Relaxed point defects in STeLa4O4 (P-3m1)

Each is one defect in a periodic cell, named by the atoms that it adds and removes. Nearby atoms may have rearranged, and its site needn't be the most stable one. Unless it was free, the lattice is the bulk crystal's, which may come from another functional.

Te in place of one La atom (La27O28S7Te8, charge -3), relaxed in r2SCAN:
70
Lattice="8.2142 7.1137 0 -2.0535 10.6705 0 0 0 14.5295" pbc="T T T"
S 2.038 3.541 0.001
S -0.014 7.074 0.015
S 4.105 7.128 0.027
S 1.995 10.655 0.004
S 6.144 10.667 0.021
S 4.088 14.211 0.06
La -0.021 2.349 1.888
La 2.033 5.894 1.903
La 6.142 5.92 1.917
La -0.032 9.467 1.902
La 4.095 9.469 1.911
La 2.012 13.027 1.92
La 6.13 13.019 1.911
O -0.027 4.721 2.534
O 4.083 4.727 2.545
O 2.028 8.269 2.526
O -0.027 11.826 2.54
O 4.062 11.837 2.545
O 6.137 15.405 2.543
O 6.148 8.284 2.552
O -0.015 2.35 4.288
O 2.033 5.878 4.293
O 6.109 5.893 4.3
O -0.022 9.464 4.28
O 4.078 9.456 4.279
O 1.988 13.048 4.313
O 6.129 13.017 4.28
La -0.056 4.711 4.924
La 4.077 4.728 4.94
La 2.03 8.277 4.915
La -0.045 11.816 4.948
La 6.131 15.401 4.946
La 6.15 8.288 4.968
La 4.073 11.83 4.95
Te -0.009 7.07 7.139
Te 4.072 7.102 7.186
Te -2.046 10.633 7.195
Te 2.005 10.637 7.158
Te 6.122 10.66 7.154
Te 4.062 14.214 7.201
Te 1.939 3.5 7.317
La 6.133 5.966 9.548
La 2.08 5.951 9.599
La 0.04 9.269 9.589
La 4.1 9.531 9.563
La 2.047 12.999 9.585
La 6.179 13.084 9.552
Te 0.592 2.86 9.934
O 4.174 4.75 10.19
O 2.168 8.28 10.171
O 4.128 11.899 10.175
O 6.031 15.398 10.16
O 5.731 8.098 10.283
O 0.914 11.201 10.403
O 0.003 6.285 10.532
O 6.203 5.906 12.024
O -0.095 9.337 12.036
O 4.051 9.538 12.021
O 6.038 12.955 12.042
O 2.075 13.107 12.033
O -0.037 2.392 12.095
O 2.206 5.935 12.066
La 0.018 4.873 12.488
La 2.036 8.283 12.549
La 6.121 8.293 12.525
La 0.045 11.809 12.46
La 4.145 4.739 12.584
La 4.059 11.844 12.586
La 6.131 15.347 12.56
S 6.152 17.764 14.527

Te in place of one La atom (La27O28S7Te8, charge -5), loosely relaxed in r2SCAN:
70
Lattice="8.2142 7.1137 0 -2.0535 10.6705 0 0 0 14.5295" pbc="T T T"
S 0.01 7.075 0.041
S 4.117 7.11 0.013
S 2.002 10.635 0.002
S 2.126 3.573 0.058
S 6.079 10.693 0.068
S 4.11 14.183 0.051
S 6.158 17.611 0.075
La -0.004 2.317 1.833
La 2.067 5.895 1.898
La 6.171 5.894 1.906
La -0.014 9.448 1.907
La 4.099 9.455 1.893
La 2.042 13.007 1.903
La 6.151 13.007 1.919
O 0.006 4.693 2.506
O 4.118 4.717 2.53
O 2.047 8.269 2.513
O 6.158 8.273 2.516
O -0.013 11.82 2.519
O 4.091 11.818 2.531
O 6.161 15.368 2.562
O -0.005 2.318 4.225
O 2.068 5.916 4.254
O 6.181 5.905 4.28
O 0.006 9.442 4.283
O 4.08 9.433 4.256
O 2.05 13.012 4.257
O 6.149 13.011 4.271
La 0.001 4.679 4.902
La 4.12 4.719 4.921
La 2.052 8.269 4.909
La 6.174 8.28 4.941
La -0.019 11.837 4.944
La 4.092 11.822 4.922
La 6.157 15.397 4.957
Te 2.108 3.551 7.06
Te 0.012 7.038 7.128
Te 6.127 10.665 7.06
Te 4.078 7.099 7.183
Te 2.028 10.615 7.173
Te -2.039 10.669 7.21
Te 4.112 14.174 7.195
La 6.105 5.91 9.547
La 1.977 5.946 9.608
La 0.015 9.253 9.616
La 4.2 9.525 9.562
La 1.956 12.986 9.555
La 6.269 13.054 9.606
Te 0.046 3.365 9.885
O 2.23 8.363 10.148
O 6.005 15.431 10.15
O 4.117 4.708 10.168
O 4.06 11.901 10.163
O 5.7 7.995 10.315
O 0.488 11.424 10.287
O 0.018 6.748 10.633
O 6.213 5.828 12.036
O 4.069 9.539 12.024
O 2.033 13.077 11.997
O 2.197 5.882 12.063
O -0.058 9.405 12.052
O 6.049 12.926 12.061
La 2.013 8.231 12.493
La -0.058 11.837 12.5
La 6.194 15.298 12.525
La 4.155 4.716 12.56
La 6.176 8.287 12.551
La 4.041 11.828 12.553
O -0.026 2.243 12.701
La -0.005 4.74 12.658

Te in place of one La atom (La27O28S7Te8, charge -2, atomic moments summing to 0.7 μB), relaxed in r2SCAN:
70
Lattice="8.2142 7.1137 0 -2.0535 10.6705 0 0 0 14.5295" pbc="T T T"
S 2.082 3.572 0.019
S 4.082 7.11 0.003
S 2.009 10.678 0.005
S 6.092 10.704 0.046
S 4.095 14.219 0.019
S 6.158 17.71 0.043
La -0.02 2.361 1.903
La 2.043 5.924 1.922
La 6.164 5.928 1.92
La -0.016 9.471 1.924
La 4.093 9.486 1.927
La 2.046 13.033 1.93
La 6.141 13.037 1.935
O -0.011 4.734 2.54
O 4.104 4.745 2.538
O 2.042 8.295 2.539
O 6.148 8.302 2.54
O -0.016 11.849 2.543
O 4.092 11.848 2.562
O 6.153 15.405 2.563
O -0.015 2.367 4.284
O 2.049 5.941 4.295
O 6.163 5.928 4.3
O 0.001 9.472 4.307
O 4.086 9.476 4.308
O 2.055 13.043 4.302
O 6.149 13.04 4.315
La -0.022 4.733 4.938
La 4.119 4.755 4.912
La 2.046 8.297 4.941
La -0.016 11.854 4.94
La 6.165 8.308 4.962
La 4.107 11.847 4.967
La 6.158 15.427 4.965
Te 2.09 3.592 7.109
Te 0.011 0.038 7.22
Te 0.003 7.091 7.235
Te 4.097 7.116 7.221
Te 2.029 10.673 7.232
Te 6.187 10.655 7.225
Te 4.105 14.233 7.226
La -0.029 9.451 9.536
La 6.126 13.017 9.538
La 2.106 5.912 9.569
La 6.185 5.972 9.559
La 4.106 9.482 9.561
La 2.038 13.084 9.562
Te 0.835 2.865 9.885
O 4.18 4.774 10.164
O -0.04 4.908 10.174
O 2.031 8.289 10.17
O 0.12 11.715 10.183
O 4.083 11.897 10.173
O 6.179 15.373 10.171
O 5.72 8.068 10.318
O 6.209 5.839 12.009
O 2.074 5.944 11.964
O -0.026 9.469 11.971
O 4.01 9.566 11.997
O 6.149 13.002 11.972
O 2.051 13.06 11.971
O -0.127 2.301 12.448
La -0.007 4.688 12.607
La 4.109 4.737 12.562
La 2.03 8.311 12.561
La 6.101 8.273 12.589
La -0.055 11.872 12.6
La 4.079 11.866 12.581
La 6.161 15.375 12.574
S -0.003 7.081 14.528

Te in place of one La atom (La27O28S7Te8, charge -4, atomic moments summing to 0.6 μB), relaxed in r2SCAN:
70
Lattice="8.2142 7.1137 0 -2.0535 10.6705 0 0 0 14.5295" pbc="T T T"
S 2.077 3.562 0.031
S -0.003 7.068 0.028
S 4.112 7.115 0.027
S 1.989 10.646 0.003
S 6.152 17.684 0.043
S 6.106 10.686 0.058
S 4.102 14.193 0.052
La -0.017 2.336 1.866
La 2.052 5.897 1.897
La 6.161 5.907 1.912
La -0.023 9.458 1.905
La 4.098 9.467 1.901
La 2.025 13.016 1.909
La 6.139 13.011 1.916
O -0.008 4.709 2.522
O 4.104 4.722 2.536
O 2.039 8.274 2.518
O 6.152 8.277 2.538
O -0.02 11.823 2.533
O 4.074 11.83 2.541
O 6.15 15.384 2.555
O -0.013 2.336 4.26
O 2.053 5.907 4.267
O 6.155 5.901 4.293
O 4.083 9.447 4.271
O -0.005 9.452 4.284
O 2.026 13.029 4.284
O 6.141 13.014 4.28
La -0.021 4.699 4.908
La 4.102 4.727 4.924
La 2.045 8.275 4.91
La -0.029 11.831 4.946
La 4.083 11.827 4.937
La 6.164 8.284 4.955
La 6.15 15.399 4.953
Te 2.055 3.55 7.139
Te 0.003 7.04 7.146
Te 6.139 10.667 7.122
Te 4.086 7.104 7.185
Te 2.021 10.628 7.17
Te -2.035 10.655 7.202
Te 4.096 14.192 7.196
La 6.128 5.935 9.552
La 2.046 5.958 9.608
La 0.022 9.26 9.603
La 4.147 9.52 9.563
La 1.988 12.994 9.566
La 6.235 13.045 9.589
Te 0.34 3.128 9.852
O 4.149 4.733 10.171
O 2.191 8.327 10.162
O 4.086 11.893 10.166
O 6.022 15.384 10.153
O 5.714 8.047 10.303
O 0.616 11.347 10.311
O 0.016 6.508 10.637
O 6.22 5.855 12.027
O -0.08 9.368 12.036
O 4.047 9.538 12.022
O 6.041 12.906 12.043
O 2.041 13.086 12.001
O 2.229 5.913 12.063
O -0.063 2.314 12.452
La 2.021 8.257 12.53
La -0.048 11.844 12.469
La 6.168 15.309 12.539
La 4.156 4.722 12.571
La 0.014 4.822 12.55
La 6.146 8.29 12.554
La 4.037 11.828 12.57

La in place of one O atom (La29O27S7Te7, charge +1, atomic moments summing to 0.9 μB), loosely relaxed in r2SCAN:
70
Lattice="8.2142 7.1137 0 -2.0535 10.6705 0 0 0 14.5295" pbc="T T T"
La -0.002 2.371 1.926
La 2.072 5.938 1.871
La 6.155 5.917 1.862
La -0.002 9.463 1.868
La 4.087 9.496 1.868
La 2.069 13.046 1.858
La 6.152 13.053 1.86
O 4.094 4.718 2.502
O 0 4.787 2.504
O 2.051 8.3 2.498
O 6.122 8.281 2.501
O 0.037 11.836 2.501
O 4.138 11.856 2.501
O 6.146 15.439 2.5
O 6.072 5.872 4.265
O 2.087 5.996 4.28
O 0.043 9.421 4.276
O 4.032 9.483 4.274
O 2.148 12.995 4.261
O 6.154 13.151 4.266
La -0.001 5.041 4.832
La 5.899 8.156 4.832
La 0.257 11.704 4.824
La 4.077 4.687 4.884
La 2.054 8.301 4.935
La 4.177 11.859 4.881
La 6.125 15.479 4.882
La 0.003 2.363 6.099
Te 4.109 14.233 7.244
Te -0.008 7.141 7.287
Te 4.085 7.092 7.289
Te 2.079 10.667 7.288
Te 2.271 3.67 7.362
Te 5.962 10.779 7.374
Te 6.147 17.55 7.367
La 6.115 5.907 9.626
La 2.038 5.953 9.63
La 0.026 9.485 9.63
La 4.09 9.459 9.631
La 2.093 13.015 9.625
La 6.164 13.089 9.623
La 0 2.37 9.693
O -0.007 4.733 10.222
O 4.093 4.729 10.231
O 2.05 8.298 10.238
O 6.168 8.297 10.227
O -0.003 11.866 10.224
O 4.122 11.85 10.231
O 6.155 15.429 10.232
O 0 2.371 11.999
O 2.042 5.93 11.996
O 6.139 5.924 11.996
O 0.006 9.493 11.997
O 4.108 9.474 11.997
O 2.066 13.027 11.994
O 6.168 13.061 11.993
La 4.092 4.731 12.613
La -0.006 4.751 12.624
La 2.052 8.3 12.629
La 6.153 8.29 12.625
La 0.01 11.856 12.625
La 4.124 11.851 12.609
La 6.156 15.43 12.612
S -0.001 0.02 14.526
S 2.037 3.548 14.527
S -0.003 7.116 14.506
S 4.103 7.108 14.506
S 2.059 10.672 14.505
S 6.177 10.663 14.526
S 4.107 14.227 14.5

La in place of one O atom (La29O27S7Te7, charge +3), loosely relaxed in r2SCAN:
70
Lattice="8.2142 7.1137 0 -2.0535 10.6705 0 0 0 14.5295" pbc="T T T"
La -0.001 2.374 1.848
La 6.174 5.92 1.829
La 6.147 13.037 1.832
La 2.06 13.057 1.827
La 2.079 5.943 1.858
La 0.005 9.453 1.851
La 4.084 9.501 1.856
O 0.007 4.724 2.542
O 4.113 4.734 2.497
O 2.056 8.3 2.514
O 6.173 8.314 2.541
O -0.017 11.861 2.534
O 4.116 11.865 2.501
O 6.156 15.415 2.498
O 2.093 13.014 4.248
O 6.128 5.905 4.253
O 2.076 5.97 4.281
O 0.027 9.452 4.275
O 4.065 9.487 4.28
O 6.162 13.084 4.256
La 4.135 4.727 4.845
La 0.012 5.066 4.827
La 5.872 8.147 4.826
La 0.272 11.688 4.809
La 6.141 15.401 4.849
La 2.055 8.302 4.933
La 4.111 11.884 4.854
La 0.013 2.365 6.383
Te 4.114 14.238 7.229
Te 2.344 3.721 7.298
Te -0.007 7.137 7.276
Te 4.085 7.101 7.276
Te 2.071 10.672 7.273
Te 5.894 10.808 7.323
Te 6.141 17.458 7.309
La 6.101 5.902 9.638
La 2.034 5.96 9.646
La 0.031 9.481 9.644
La 4.079 9.458 9.646
La 2.1 13.011 9.636
La 6.16 13.101 9.633
La -0.004 2.37 9.774
O -0.009 4.723 10.219
O 4.083 4.725 10.219
O 2.047 8.298 10.23
O 6.173 8.304 10.223
O 4.126 11.848 10.22
O -0.013 11.87 10.22
O 6.153 15.438 10.218
O -0.002 2.371 12.026
O 2.039 5.937 11.997
O 6.129 5.922 11.992
O 0.01 9.491 11.996
O 4.101 9.47 11.996
O 2.071 13.021 11.991
O 6.168 13.07 11.988
La 4.09 4.729 12.614
La -0.007 4.769 12.633
La 2.05 8.3 12.637
La 6.137 8.282 12.633
La 0.023 11.848 12.633
La 4.125 11.852 12.61
La 6.153 15.432 12.611
S 0.004 0.016 14.523
S 2.038 3.554 14.523
S -0.003 7.111 14.522
S 4.108 7.113 14.522
S 2.055 10.674 14.52
S 6.171 10.661 14.522
S 4.108 14.227 14.505

La in place of one O atom (La29O27S7Te7, charge +5), loosely relaxed in r2SCAN:
70
Lattice="8.2142 7.1137 0 -2.0535 10.6705 0 0 0 14.5295" pbc="T T T"
S -0.009 7.044 0.103
S 4.168 7.145 0.109
S 1.988 10.71 0.102
S 4.103 14.229 0.064
La -0.011 2.376 1.109
La 2.121 5.925 1.934
La 6.173 5.89 1.946
La -0.039 9.414 1.932
La 4.043 9.552 1.922
La 6.117 13.048 1.941
La 2.063 13.071 1.95
O 2.043 8.299 2.532
O 4.087 4.694 2.579
O 4.149 11.868 2.573
O 6.123 15.447 2.576
O 1.663 1.493 2.88
O -0.034 4.226 2.88
O 6.669 8.513 2.902
La 0.046 2.368 4.164
O 6.02 5.907 4.347
O 2.039 5.989 4.326
O 4.057 9.44 4.31
O 0.051 9.465 4.325
O 6.208 13.174 4.342
O 2.148 12.937 4.354
La 2.053 8.296 4.912
La 4.054 4.629 4.97
La 4.24 11.876 4.961
La 6.08 15.521 4.97
La 5.679 8.029 5.248
La -0.01 5.301 5.251
La 0.511 11.566 5.273
Te -0.001 0.131 7.104
Te 1.939 3.487 7.111
Te 6.28 10.609 7.115
Te 4.109 14.232 7.243
Te 3.903 6.969 7.374
Te -0.025 7.362 7.375
Te 2.291 10.565 7.385
La 0.001 2.373 9.62
La 6.165 5.904 9.56
La 6.132 13.049 9.564
La 2.07 13.062 9.564
La 2.005 5.926 9.651
La 4.138 9.441 9.659
La 0.021 9.527 9.654
O -0.033 4.719 10.179
O 4.086 4.742 10.174
O 2.053 8.298 10.248
O 6.202 8.283 10.181
O 4.117 11.84 10.178
O -0.008 11.894 10.178
O 6.168 15.432 10.172
O 6.157 5.912 11.943
O 2.061 13.052 11.945
O 6.143 13.051 11.946
O 2.036 5.94 12.005
O 0.014 9.492 12.007
O 4.105 9.464 12.009
O -0.002 2.373 12.054
La -0.028 4.786 12.554
La 4.132 4.752 12.572
La 2.051 8.299 12.643
La 6.137 8.255 12.557
La 0.042 11.857 12.556
La 4.079 11.878 12.571
La 6.148 15.385 12.57
S 2.158 3.622 14.488
S 6.038 10.732 14.488
S 6.16 17.657 14.492

La in place of one O atom (La29O27S7Te7, charge -1), loosely relaxed in r2SCAN:
70
Lattice="8.2142 7.1137 0 -2.0535 10.6705 0 0 0 14.5295" pbc="T T T"
La 2.069 5.928 1.891
La 6.15 5.92 1.891
La -0.011 9.47 1.888
La 4.098 9.496 1.888
La 2.065 13.04 1.888
La 6.159 13.055 1.891
La 0.003 2.373 2.028
O 4.092 4.717 2.494
O 0.001 4.858 2.475
O 2.05 8.301 2.485
O 6.065 8.251 2.474
O 0.094 11.803 2.472
O 4.143 11.858 2.497
O 6.14 15.444 2.494
O 6.04 5.838 4.278
O 2.115 6.023 4.286
O 0.048 9.381 4.281
O 3.995 9.484 4.281
O 2.196 12.987 4.274
O 6.141 13.19 4.28
La 0.237 11.729 4.849
La 4.038 4.654 4.897
La -0.003 5.007 4.852
La 5.929 8.172 4.851
La 2.048 8.301 4.933
La 4.226 11.844 4.891
La 6.114 15.527 4.898
La 0.007 2.364 5.898
Te -0.014 7.146 7.302
Te 4.084 7.088 7.298
Te 2.087 10.66 7.302
Te 4.108 14.231 7.26
Te 2.206 3.641 7.388
Te 6.018 10.757 7.388
Te 6.15 17.607 7.401
La 0.001 2.369 9.648
La 2.039 5.944 9.613
La 6.126 5.91 9.612
La 0.021 9.487 9.613
La 4.102 9.463 9.613
La 2.082 13.021 9.61
La 6.163 13.076 9.61
O -0.008 4.739 10.228
O 4.098 4.733 10.237
O 2.053 8.297 10.239
O 6.165 8.293 10.231
O 0.002 11.864 10.23
O 4.117 11.854 10.235
O 6.154 15.422 10.238
O 0 2.37 11.991
O 2.041 5.925 11.992
O 6.146 5.926 11.995
O 0.002 9.497 11.991
O 4.113 9.477 11.991
O 2.059 13.032 11.993
O 6.166 13.052 11.993
La -0.006 4.743 12.624
La 4.094 4.734 12.611
La 2.052 8.3 12.618
La 6.161 8.295 12.625
La 0.003 11.861 12.625
La 4.12 11.85 12.608
La 6.158 15.427 12.61
S -0.004 0.02 14.524
S 2.038 3.547 14.525
S -0.004 7.123 14.487
S 4.097 7.108 14.489
S 2.062 10.669 14.488
S 6.177 10.665 14.523
S 4.106 14.227 14.491

La in place of one O atom (La29O27S7Te7, charge -3), loosely relaxed in r2SCAN:
70
Lattice="8.2142 7.1137 0 -2.0535 10.6705 0 0 0 14.5295" pbc="T T T"
S 4.097 14.218 0.036
S 4.075 7.095 0.062
S -0.007 7.169 0.067
S 2.106 10.652 0.088
S 6.059 10.727 0.11
S 6.158 17.628 0.135
S 2.203 3.655 0.153
La 4.115 9.484 1.947
La 6.159 13.059 1.949
La 2.05 5.941 1.964
La 6.143 5.908 1.962
La 0.018 9.494 1.953
La 2.074 13.027 1.956
La -0.009 2.376 2.07
O -0.006 4.758 2.618
O 4.115 4.75 2.618
O 2.052 8.291 2.603
O 6.157 8.281 2.62
O -0.003 11.865 2.617
O 4.122 11.876 2.611
O 6.143 15.403 2.611
O -0.01 2.377 4.397
O 2.049 5.925 4.36
O 6.15 5.922 4.369
O -0.005 9.479 4.351
O 4.118 9.482 4.353
O 2.058 13.043 4.359
O 6.166 13.053 4.361
La 4.093 4.738 4.979
La -0.007 4.765 4.997
La 2.051 8.31 4.965
La 6.144 8.289 4.995
La 0.014 11.85 4.989
La 4.116 11.852 4.973
La 6.152 15.422 4.974
Te -0.003 0.026 7.248
Te 2.033 3.527 7.248
Te 0.007 7.136 7.224
Te 4.091 7.122 7.231
Te 2.054 10.668 7.219
Te 4.087 14.226 7.232
Te 6.171 10.658 7.257
La 2.065 5.893 9.537
La 6.136 5.929 9.53
La 6.169 13.083 9.54
La 0.049 9.494 9.551
La 4.037 9.519 9.568
La 2.074 12.97 9.561
La -0.02 2.374 9.682
O -0.022 11.879 10.047
O 4.087 4.742 10.119
O -0.017 4.851 10.12
O 2.047 8.207 10.089
O 6.084 8.249 10.108
O 4.226 11.895 10.127
O 6.094 15.45 10.119
O 6.03 5.851 11.925
O 2.073 6.021 11.93
O -0.054 9.277 11.91
O 4.116 9.374 11.932
O 2.217 13.129 11.924
O 6.154 13.184 11.932
La 0.383 11.643 12.396
La 4.015 4.702 12.545
La -0.022 5.028 12.521
La 5.972 8.161 12.521
La 2.042 8.382 12.528
La 4.134 11.783 12.521
La 6.081 15.498 12.545
La 0.101 2.349 13.457

La in place of one O atom (La29O27S7Te7, charge +2, atomic moments summing to 0.5 μB), loosely relaxed in r2SCAN:
70
Lattice="8.2142 7.1137 0 -2.0535 10.6705 0 0 0 14.5295" pbc="T T T"
S 0.001 0.03 -0.001
S 2.027 3.544 0
S 6.184 10.656 0.001
La 6.164 5.917 1.842
La 2.072 13.052 1.842
La 6.147 13.053 1.843
La 0.002 2.375 1.911
La 2.081 5.942 1.861
La 0.001 9.454 1.853
La 4.084 9.501 1.862
O 4.102 4.721 2.492
O 0.002 4.767 2.524
O 2.055 8.296 2.498
O 6.142 8.296 2.528
O 0.02 11.845 2.519
O 4.135 11.86 2.496
O 6.15 15.437 2.49
O 6.088 5.882 4.254
O 2.086 5.979 4.275
O 0.047 9.43 4.272
O 4.036 9.485 4.275
O 2.134 12.996 4.252
O 6.161 13.142 4.258
La -0.007 5.084 4.831
La 5.878 8.147 4.832
La 0.289 11.674 4.82
La 4.106 4.696 4.858
La 2.06 8.293 4.927
La 4.166 11.865 4.865
La 6.123 15.467 4.861
La 0.012 2.374 6.183
Te 4.119 14.227 7.242
Te 2.284 3.689 7.326
Te -0.014 7.146 7.279
Te 4.082 7.099 7.275
Te 2.083 10.661 7.286
Te 5.945 10.775 7.362
Te 6.137 17.531 7.353
La 6.108 5.902 9.639
La 2.034 5.956 9.641
La 0.024 9.487 9.644
La 4.085 9.456 9.646
La 2.096 13.014 9.634
La 6.157 13.09 9.634
La -0.005 2.369 9.726
O -0.008 4.73 10.218
O 4.083 4.727 10.228
O 2.047 8.296 10.237
O 6.169 8.296 10.227
O 4.12 11.846 10.231
O -0.009 11.872 10.222
O 6.153 15.431 10.231
O -0.004 2.371 12.006
O 2.04 5.932 12
O 6.134 5.92 11.999
O 0.006 9.495 12.001
O 4.104 9.472 12.003
O 2.067 13.026 11.997
O 6.165 13.061 11.995
La 4.09 4.731 12.616
La -0.009 4.759 12.624
La 2.05 8.298 12.634
La 6.146 8.286 12.628
La 4.121 11.849 12.614
La 0.015 11.854 12.628
La 6.154 15.428 12.615
S -0.003 7.111 14.511
S 4.108 7.112 14.514
S 2.056 10.673 14.513
S 4.108 14.227 14.502

La in place of one O atom (La29O27S7Te7, charge +4, atomic moments summing to 0.6 μB), loosely relaxed in r2SCAN:
70
Lattice="8.2142 7.1137 0 -2.0535 10.6705 0 0 0 14.5295" pbc="T T T"
S -0.007 7.047 0.101
S 4.173 7.146 0.095
S 2 10.708 0.091
S 4.093 14.234 0.057
La -0.017 2.431 1.267
La 2.147 5.933 1.915
La 6.183 5.904 1.946
La -0.029 9.417 1.926
La 4.087 9.541 1.949
La 6.091 13.055 1.924
La 2.036 13.06 1.958
O 2.058 8.297 2.522
O 4.099 4.686 2.558
O 4.136 11.858 2.562
O 6.129 15.46 2.552
O 1.708 1.525 2.906
O -0.046 4.218 2.897
O 6.54 8.569 2.893
La 0.024 2.267 4.346
O 6.017 5.869 4.338
O 2.099 5.989 4.289
O 0.063 9.415 4.314
O 4.035 9.445 4.336
O 6.153 13.189 4.3
O 2.157 12.932 4.36
La 2.053 8.281 4.921
La 4.056 4.615 4.96
La 4.237 11.87 4.959
La 6.099 15.536 4.963
La -0.006 5.32 5.123
La 5.684 8.006 5.221
La 0.498 11.545 5.244
Te -0.001 0.109 7.146
Te 1.928 3.485 7.087
Te 6.291 10.613 7.088
Te 4.11 14.231 7.244
Te 3.916 6.963 7.376
Te -0.02 7.318 7.385
Te 2.275 10.582 7.38
La 0.004 2.371 9.61
La 2 5.93 9.642
La 6.168 5.905 9.569
La 0.022 9.519 9.644
La 2.066 13.062 9.561
La 6.139 13.053 9.56
La 4.143 9.447 9.652
O -0.032 4.721 10.18
O 4.085 4.74 10.179
O 2.063 8.304 10.249
O 6.198 8.287 10.185
O 4.116 11.842 10.181
O -0.002 11.893 10.181
O 6.165 15.436 10.185
O 2.06 13.056 11.946
O 6.146 13.06 11.947
O 0 2.375 12.024
O 2.033 5.944 12.002
O 6.159 5.917 11.953
O 0.014 9.49 12.007
O 4.11 9.47 12.006
La -0.028 4.778 12.558
La 4.125 4.754 12.573
La 2.056 8.306 12.639
La 6.152 8.269 12.568
La 0.033 11.861 12.566
La 4.081 11.88 12.573
La 6.152 15.395 12.582
S 2.14 3.617 14.477
S 6.059 10.735 14.474
S 6.165 17.703 14.505

La in place of one O atom (La29O27S7Te7, charge -2, atomic moments summing to 0.5 μB), loosely relaxed in r2SCAN:
70
Lattice="8.2142 7.1137 0 -2.0535 10.6705 0 0 0 14.5295" pbc="T T T"
S 4.071 7.089 0.05
S 4.098 14.219 0.027
S 2.193 3.646 0.145
S -0.011 7.171 0.054
S 2.107 10.653 0.085
S 6.071 10.727 0.106
S 6.154 17.632 0.134
La 2.047 5.942 1.969
La 6.141 5.908 1.964
La 0.01 9.491 1.963
La 4.115 9.479 1.957
La 2.075 13.035 1.962
La 6.158 13.061 1.954
La -0.004 2.373 2.083
O 4.11 4.745 2.617
O -0.007 4.756 2.618
O 2.055 8.299 2.605
O 6.156 8.285 2.619
O 0.007 11.86 2.618
O 4.118 11.861 2.607
O 6.149 15.407 2.612
O -0.004 2.374 4.4
O 2.048 5.93 4.363
O 6.149 5.923 4.369
O 0 9.487 4.357
O 4.108 9.485 4.357
O 2.062 13.036 4.363
O 6.162 13.053 4.363
La 4.094 4.735 4.981
La -0.008 4.764 4.999
La 2.052 8.303 4.97
La 6.142 8.288 4.998
La 0.015 11.851 4.995
La 4.123 11.854 4.976
La 6.153 15.427 4.978
Te 0 7.132 7.233
Te 4.094 7.117 7.234
Te 2.057 10.666 7.235
Te 4.095 14.227 7.235
Te 2.036 3.534 7.259
Te 8.206 7.142 7.257
Te 6.177 10.656 7.266
La 2.061 5.914 9.529
La 6.14 5.924 9.523
La 0.008 9.476 9.536
La 4.074 9.503 9.547
La 2.073 13.019 9.542
La 6.16 13.066 9.532
La -0.002 2.37 9.676
O 4.081 4.734 10.118
O -0.013 4.857 10.116
O 6.08 8.248 10.103
O 2.05 8.255 10.099
O 0.032 11.841 10.055
O 4.185 11.872 10.129
O 6.109 15.442 10.12
O 6.029 5.845 11.918
O 2.081 6.037 11.925
O -0.036 9.31 11.909
O 4.086 9.407 11.924
O 2.215 13.097 11.914
O 6.139 13.177 11.927
La 0.349 11.66 12.418
La 4.018 4.689 12.548
La -0.016 5.027 12.509
La 5.957 8.157 12.508
La 2.045 8.361 12.538
La 4.164 11.807 12.526
La 6.086 15.501 12.547
La 0.085 2.345 13.442

La in place of one S atom (La29O28S6Te7, charge +1, atomic moments summing to 0.8 μB), loosely relaxed in r2SCAN:
70
Lattice="8.2142 7.1137 0 -2.0535 10.6705 0 0 0 14.5295" pbc="T T T"
S -0.056 7.108 0.002
S 4.039 7.136 0.014
S 6.186 10.586 0.006
S 4.074 14.209 0.045
La 2.03 5.897 1.949
La 2.027 13.023 1.914
La 6.107 13.024 1.94
La 6.128 5.911 1.962
La 4.071 9.46 1.954
La -0.118 2.428 2.105
La 0 9.344 2.08
O -0.182 11.749 2.407
O 4.057 4.713 2.547
O 4.063 11.821 2.545
O -0.039 4.748 2.595
O 2.036 8.246 2.589
O 6.089 8.302 2.615
O 6.134 15.377 2.595
O 2.036 5.902 4.335
O 6.117 5.897 4.334
O 4.063 9.475 4.341
O 1.964 12.987 4.29
O 6.107 13.018 4.336
O -0.036 2.379 4.391
O 0.001 9.45 4.372
La 4.063 4.717 4.952
La -0.039 4.764 5.012
La 2.06 8.262 5.01
La 6.093 8.268 5.009
La -0.041 11.835 4.96
La 4.07 11.828 4.95
La 6.12 15.385 4.976
Te 2.037 3.539 7.244
Te 8.194 7.098 7.226
Te 2.017 10.67 7.239
Te 4.146 14.253 7.225
Te -0.003 7.119 7.269
Te 4.074 7.092 7.278
Te 6.129 10.639 7.253
La 2.22 13.139 9.36
La -0.005 2.343 9.543
La -0.028 9.494 9.54
La 6.217 12.992 9.538
La 2.035 5.864 9.609
La 6.182 5.985 9.551
La 3.997 9.503 9.555
O -0.068 11.824 9.872
O 4.173 4.938 10.12
O 4.266 11.811 10.092
O -0.049 4.645 10.239
O 1.884 8.25 10.237
O 6.119 8.344 10.189
O 6.175 15.372 10.203
O 2.604 13.356 11.786
O 2.004 5.999 12.016
O 6.182 5.964 11.992
O 4.06 9.421 11.959
La 0.629 12.224 11.96
O 6.222 12.967 11.972
O 0.096 1.939 12.267
O -0.387 9.782 12.331
La 4.113 4.854 12.541
La 5.996 8.282 12.545
La 4.206 11.813 12.518
La 6.034 15.248 12.547
La 0.091 4.668 12.607
La 1.954 8.38 12.593
La -1.059 11.269 14.022
S 2.037 3.408 14.503
S 1.909 10.731 14.488
